Relaxed surfaces of ThCo2Ga3 (P6/mmm)

Miller indices refer to the conventional cell with roughly a = 9.0 Å, c = 4.1 Å. A slab's termination, or an adsorbate's site, needn't be the most stable one. Unless it was free, the lattice is the bulk crystal's, which may come from another functional.

A (10-10) slab (24 Co, 36 Ga and 12 Th atoms, net moment 0.4 μB), relaxed in r2SCAN with the first 28 atoms held:
72
Lattice="8.1837 0 0 4.0919 9.0125 0 0 0 31.2202" pbc="T T F"
Co 4.092 2.058 13.117
Co 8.184 2.058 13.117
Co 4.092 6.916 13.108
Co 8.184 6.916 13.108
Ga 2.046 3.174 13.998
Ga 6.138 3.174 13.998
Ga 6.138 5.82 14.002
Ga 10.23 5.82 14.002
Th 6.138 9.005 14.308
Th 10.23 9.005 14.308
Co 4.092 4.496 14.503
Co 8.184 4.496 14.503
Ga 4.092 2.24 15.61
Ga 8.184 2.24 15.61
Ga 4.092 6.747 15.61
Ga 8.184 6.747 15.61
Co 4.092 8.997 16.717
Co 8.184 8.997 16.717
Th 2.046 4.488 16.912
Th 6.138 4.488 16.912
Ga 2.046 1.307 17.223
Ga 6.138 1.307 17.223
Ga 6.138 7.674 17.218
Ga 10.23 7.674 17.218
Co 4.092 2.423 18.103
Co 8.184 2.423 18.103
Co 4.092 6.577 18.112
Co 8.184 6.577 18.112
Ga 8.184 2.151 7.951
Ga 8.184 6.845 7.951
Co 8.184 4.494 8.886
Ga 2.062 3.164 9.239
Ga 6.122 3.164 9.239
Ga 6.126 5.828 9.245
Ga 10.241 5.828 9.245
Th 6.141 9.002 9.186
Th 10.226 9.002 9.186
Co 4.092 4.5 9.319
Co 4.092 2.008 10.158
Co 4.092 6.982 10.162
Co 8.184 2.072 10.436
Co 8.184 6.911 10.437
Ga 4.092 0.021 11.728
Ga 2.076 1.871 11.697
Ga 6.108 1.871 11.697
Th 4.092 4.489 11.715
Th 8.184 4.486 11.665
Ga 6.11 7.117 11.698
Ga 10.258 7.117 11.698
Ga 4.092 8.966 11.727
Ga 8.184 4.497 19.392
Th 8.184 0.019 19.526
Ga 2.082 2.586 19.53
Ga 6.102 2.586 19.53
Ga 6.106 6.401 19.528
Ga 10.261 6.401 19.528
Th 8.184 8.974 19.526
Ga 4.092 4.492 19.562
Co 8.184 2.55 20.819
Co 8.184 6.43 20.831
Co 4.092 2.397 21.059
Co 4.092 6.586 21.05
Ga 2.043 1.325 21.977
Ga 6.141 1.325 21.977
Th 6.299 4.493 22.016
Th 10.069 4.493 22.016
Ga 6.141 7.661 21.97
Ga 10.226 7.661 21.97
Co 4.092 0.015 22.31
Co 4.092 8.966 22.31
Ga 8.184 2.263 23.311
Ga 8.184 6.722 23.319

A (10-10) slab (24 Co, 36 Ga and 12 Th atoms), relaxed in r2SCAN with the first 24 atoms held:
72
Lattice="8.1837 0 0 4.0919 9.0125 0 0 0 30.113" pbc="T T F"
Co 4.092 2.058 13.117
Co 8.184 2.058 13.117
Co 4.092 6.916 13.108
Co 8.184 6.916 13.108
Ga 2.046 3.174 13.998
Ga 6.138 3.174 13.998
Ga 6.138 5.82 14.002
Ga 10.23 5.82 14.002
Th 6.138 9.005 14.308
Th 10.23 9.005 14.308
Co 4.092 4.496 14.503
Co 8.184 4.496 14.503
Ga 4.092 2.24 15.61
Ga 8.184 2.24 15.61
Ga 4.092 6.747 15.61
Ga 8.184 6.747 15.61
Co 4.092 8.997 16.717
Co 8.184 8.997 16.717
Th 2.046 4.488 16.912
Th 6.138 4.488 16.912
Ga 2.046 1.307 17.223
Ga 6.138 1.307 17.223
Ga 6.138 7.674 17.218
Ga 10.23 7.674 17.218
Ga 4.092 2.237 7.901
Ga 8.184 2.237 7.901
Ga 4.092 6.746 7.899
Ga 8.184 6.746 7.899
Th 6.138 8.997 9.057
Th 10.23 8.997 9.057
Co 4.092 4.492 9.157
Co 8.184 4.492 9.157
Ga 2.046 3.175 9.262
Ga 6.138 3.175 9.262
Ga 6.138 5.808 9.263
Ga 10.23 5.808 9.263
Co 4.092 1.98 10.34
Co 8.184 1.98 10.34
Co 4.092 7 10.339
Co 8.184 7 10.339
Ga 2.046 1.87 11.687
Ga 6.138 1.87 11.687
Th 4.092 4.49 11.656
Th 8.184 4.49 11.656
Ga 6.138 7.116 11.687
Ga 10.23 7.116 11.687
Ga 4.092 8.996 11.742
Ga 8.184 8.996 11.742
Co 4.092 2.453 18.093
Co 8.184 2.453 18.093
Co 4.092 6.545 18.1
Co 8.184 6.545 18.1
Ga 2.046 2.608 19.501
Ga 6.138 2.608 19.501
Ga 4.092 4.488 19.482
Ga 8.184 4.488 19.482
Ga 6.138 6.372 19.497
Ga 10.23 6.372 19.497
Th 4.092 8.998 19.475
Th 8.184 8.998 19.475
Co 4.092 2.472 21.059
Co 8.184 2.472 21.059
Co 4.092 6.501 21.051
Co 8.184 6.501 21.051
Ga 2.046 1.32 21.886
Ga 6.138 1.32 21.886
Th 2.046 4.49 21.892
Th 6.138 4.49 21.892
Ga 6.138 7.656 21.882
Ga 10.23 7.656 21.882
Co 4.092 8.992 21.933
Co 8.184 8.992 21.933

A (11-21) slab (24 Co, 36 Ga and 12 Th atoms, net moment 0.7 μB), relaxed in r2SCAN with the first 26 atoms held:
72
Lattice="9.8979 0 0 2.4193 9.5976 0 0 0 26.9568" pbc="T T F"
Ga 4.465 6.972 11.198
Co 4.293 2.611 11.464
Th 6.515 4.342 11.464
Co 8.736 6.073 11.464
Ga 2.775 9.141 11.464
Ga 8.564 1.712 11.73
Ga 3.262 4.791 12.09
Ga 6.874 7.605 12.09
Co 2.621 7.066 12.865
Co 4.825 8.783 12.865
Ga 4.459 0.628 12.978
Th 1.566 2.231 12.978
Ga 10.618 5.427 12.978
Th 9.771 8.624 12.978
Co 6.513 2.072 13.091
Co 8.716 3.788 13.091
Ga 4.463 3.249 13.866
Ga 8.076 6.064 13.866
Ga 2.774 9.143 14.226
Ga 8.562 1.714 14.492
Co 2.602 4.782 14.492
Th 4.823 6.513 14.492
Co 7.044 8.244 14.492
Ga 6.872 3.883 14.758
Ga 2.764 0.179 15.118
Ga 11.468 6.962 15.118
Ga 1.474 1.886 7.813
Ga 10.128 8.63 7.813
Th 8.177 2.208 8.276
Ga 6.03 4.964 8.341
Co 6.277 0.777 8.58
Co 10.03 3.701 8.58
Ga 4.417 7.033 8.63
Ga 2.798 9.112 8.609
Ga 4.818 2.693 8.807
Ga 8.528 5.584 8.807
Co 4.174 4.875 9.842
Co 6.57 6.742 9.842
Th 3.278 0.141 9.943
Ga 2.351 3.276 9.945
Th 11.379 6.453 9.943
Ga 8.566 8.118 9.945
Co 0.527 1.57 10.106
Co 10.666 9.471 10.106
Ga 6.177 1.129 10.875
Ga 9.712 3.884 10.875
Co 0.708 1.309 15.929
Ga 2.763 2.743 15.943
Ga 8.982 7.589 15.943
Co 10.875 9.232 15.929
Th 5.7 1.167 15.989
Th 9.792 4.356 15.989
Co 4.796 4.21 16.173
Co 7.063 5.976 16.173
Ga 2.73 5.393 16.852
Ga 6.421 8.268 16.852
Ga 8.634 1.622 17.363
Ga 6.861 3.897 17.507
Co 2.866 0.83 17.59
Co 10.812 7.021 17.59
Th 3.113 8.708 17.714
Ga 5.239 5.978 17.852
Ga 1.111 2.329 18.251
Ga 9.787 9.089 18.251
Co 6.629 1.832 18.703
Co 8.92 3.617 18.703
Th 4.022 3.193 18.802
Th 8.238 6.478 18.802
Ga 4.847 0.098 18.984
Ga 11.037 4.922 18.984
Co 3.195 6.333 19.03
Co 5.395 8.047 19.03

A (10-11) slab (24 Co, 36 Ga and 12 Th atoms, net moment 0.2 μB), relaxed in r2SCAN with the first 31 atoms held:
72
Lattice="9.0039 0 0 4.502 8.8148 0 0 0 30.1633" pbc="T T F"
Co 4.502 7.51 12.139
Ga 7.148 4.066 12.644
Ga 10.86 4.066 12.644
Ga 6.753 8.473 12.644
Ga 11.255 8.473 12.644
Co 4.502 0.622 13.149
Ga 3.182 6.094 13.707
Ga 5.822 6.094 13.707
Co 2.083 1.879 13.808
Co 6.921 1.879 13.808
Th 9.004 6.375 13.854
Th 4.502 3.116 14.456
Ga 9.004 3.116 14.456
Co 6.921 4.353 15.105
Co 11.087 4.353 15.105
Th 4.502 8.673 15.059
Ga 3.182 0.139 15.206
Ga 5.822 0.139 15.206
Co 4.502 5.611 15.764
Ga 1.856 2.167 16.269
Ga 7.148 2.167 16.269
Ga 6.753 6.574 16.269
Ga 11.255 6.574 16.269
Co 9.004 7.537 16.773
Ga 3.182 4.195 17.331
Ga 5.822 4.195 17.331
Co 6.585 8.795 17.432
Co 11.423 8.795 17.432
Th 9.004 4.475 17.479
Th 4.502 1.217 18.081
Ga 9.004 1.217 18.081
Ga 3.158 3.706 7.878
Ga 5.846 3.706 7.878
Th 9.004 3.526 8.085
Ga 2.311 1.507 9.039
Ga 6.693 1.507 9.039
Ga 7.256 5.891 8.95
Ga 10.752 5.891 8.95
Co 9.004 0.942 9.059
Co 4.502 2.404 9.534
Ga 5.841 7.94 9.952
Ga 12.166 7.94 9.952
Co 2.119 3.826 10.228
Co 6.885 3.826 10.228
Th 9.004 8.21 10.299
Th 4.502 5.041 10.696
Ga 9.004 4.995 10.932
Th 9.004 1.724 11.449
Co 6.9 6.288 11.431
Co 11.108 6.288 11.431
Ga 3.2 2.059 11.593
Ga 5.804 2.059 11.593
Th 4.502 6.722 18.73
Co 2.074 2.486 18.81
Co 6.93 2.486 18.81
Ga 7.696 7.024 18.775
Ga 10.312 7.024 18.775
Co 4.502 3.599 19.502
Ga 1.889 0.268 19.772
Ga 7.115 0.268 19.772
Ga 6.723 4.686 20.067
Ga 11.284 4.686 20.067
Co 9.004 5.568 20.318
Th 9.004 2.588 20.964
Co 6.711 7.001 20.993
Co 11.297 7.001 20.993
Ga 3.207 2.163 21.126
Ga 5.797 2.163 21.126
Th 9.004 7.674 21.827
Ga 4.502 7.564 22.003
Co 1.831 0.312 22.106
Co 7.173 0.312 22.106
